Relaxed structures from a DFT study of gaseous Nb(NtBu)Br3; name: tribromo(tert-butylimido)niobium

They can include metastable forms and fragments. An ion may have rearranged or come apart. Learned potentials proposed many of the starting structures.

The neutral form of Nb(NtBu)Br3 (3 Br, 4 C, 9 H, 1 N and 1 Nb atoms, singlet), relaxed in ωB97X-D3(BJ):
18
pbc="F F F"
Nb 0.374 -2.539 0.599
C 1.166 1.279 0.342
C -0.073 0.501 -0.118
C -1.33 0.973 0.623
C -0.256 0.597 -1.637
N 0.135 -0.896 0.213
H 1.045 2.35 0.114
H 1.314 1.165 1.427
H 2.067 0.91 -0.171
H -2.204 0.376 0.32
H -1.529 2.031 0.392
H -1.2 0.869 1.711
H 0.634 0.213 -2.159
H -1.128 0.009 -1.96
H -0.411 1.647 -1.933
Br 0.55 -3.689 -1.538
Br -1.587 -3.194 1.88
Br 2.433 -2.603 1.894

The cation of Nb(NtBu)Br3 (3 Br, 4 C, 9 H, 1 N and 1 Nb atoms, charge +1, doublet), relaxed in ωB97X-D3(BJ):
18
pbc="F F F"
Nb -2.598 -0.372 -0.597
C 0.69 1.396 0.945
C 0.509 0.155 0.06
C 0.81 -1.152 0.899
C 1.379 0.173 -1.206
N -0.84 -0.027 -0.269
H 1.738 1.46 1.272
H 0.448 2.306 0.377
H 0.045 1.346 1.834
H 0.185 -1.192 1.801
H 0.661 -2.053 0.289
H 1.868 -1.075 1.189
H 1.14 1.056 -1.817
H 2.438 0.228 -0.917
H 1.222 -0.734 -1.808
Br -2.717 -2.646 -1.234
Br -3.212 1.181 -2.257
Br -3.764 -0.051 1.441

The anion of Nb(NtBu)Br3 (3 Br, 4 C, 9 H, 1 N and 1 Nb atoms, charge -1, doublet), relaxed in ωB97X-D3(BJ):
18
pbc="F F F"
Nb 0.325 -2.44 0.924
C 0.752 1.607 0.702
C -0.021 0.535 -0.081
C -1.528 0.832 -0.048
C 0.476 0.474 -1.533
N 0.202 -0.748 0.533
H 0.593 2.608 0.264
H 0.42 1.623 1.752
H 1.83 1.383 0.688
H -2.079 0.027 -0.559
H -1.754 1.794 -0.54
H -1.884 0.874 0.994
H 1.543 0.205 -1.557
H -0.075 -0.302 -2.087
H 0.338 1.444 -2.042
Br 1.745 -3.501 -0.904
Br -1.884 -3.455 0.172
Br 1.002 -2.961 3.32
